Relaxed structures: Fm-3m PbSe(100) on P-3m1 HfS2(0001)

3 cells of PbSe(100) on 5 of HfS2(0001), with [001] along [1-100]; the film is strained by +2.3% and −1.6% in the plane and +0.1% along its normal. The learned potential PET-MAD placed the film on the substrate, for up to three pairs of terminations. DFT then relaxed up to 6 Å on each side of the interface, with the rest of the substrate held and the rest of the film rigid, and the same atoms of each slab alone.

The strained slab of Fm-3m PbSe(100) alone (24 Pb and 24 Se atoms), relaxed in r2SCAN+rVV10:
48
Lattice="0 6.287 0 -9.0746 -3.1435 0 0 0 34.56" pbc="T T F"
Se -3.218 0.784 6.56
Pb -6.234 0.977 6.615
Pb -0.183 0.978 6.616
Se -6.242 3.929 6.561
Se -0.193 3.929 6.56
Pb -3.208 4.121 6.615
Se -6.239 0.835 9.508
Se -0.19 0.834 9.509
Pb -3.213 0.877 9.486
Pb -6.238 4.021 9.486
Se -3.215 3.978 9.508
Pb -0.188 4.021 9.486
Pb -6.241 0.875 12.665
Se -3.216 0.875 12.665
Pb -0.192 0.875 12.665
Se -6.241 4.018 12.665
Pb -3.216 4.019 12.665
Se -0.192 4.019 12.665
Se -6.241 0.875 15.742
Pb -3.216 0.875 15.742
Se -0.192 0.875 15.742
Pb -6.241 4.018 15.742
Se -3.216 4.019 15.742
Pb -0.192 4.019 15.742
Pb -6.241 0.875 18.819
Se -3.216 0.875 18.819
Pb -0.192 0.875 18.819
Se -6.241 4.018 18.819
Pb -3.216 4.019 18.819
Se -0.192 4.019 18.819
Se -6.241 0.875 21.896
Pb -3.216 0.875 21.896
Se -0.192 0.875 21.896
Pb -6.241 4.018 21.896
Se -3.216 4.019 21.896
Pb -0.192 4.019 21.896
Pb -6.236 0.87 25.102
Se -3.21 0.859 25.092
Pb -0.186 0.87 25.102
Se -6.235 4.003 25.092
Pb -3.211 4.014 25.102
Se -0.186 4.003 25.092
Se -6.236 0.85 27.997
Se -0.186 0.85 27.997
Pb -3.218 0.881 27.971
Pb -6.243 4.025 27.971
Se -3.211 3.994 27.997
Pb -0.193 4.025 27.971
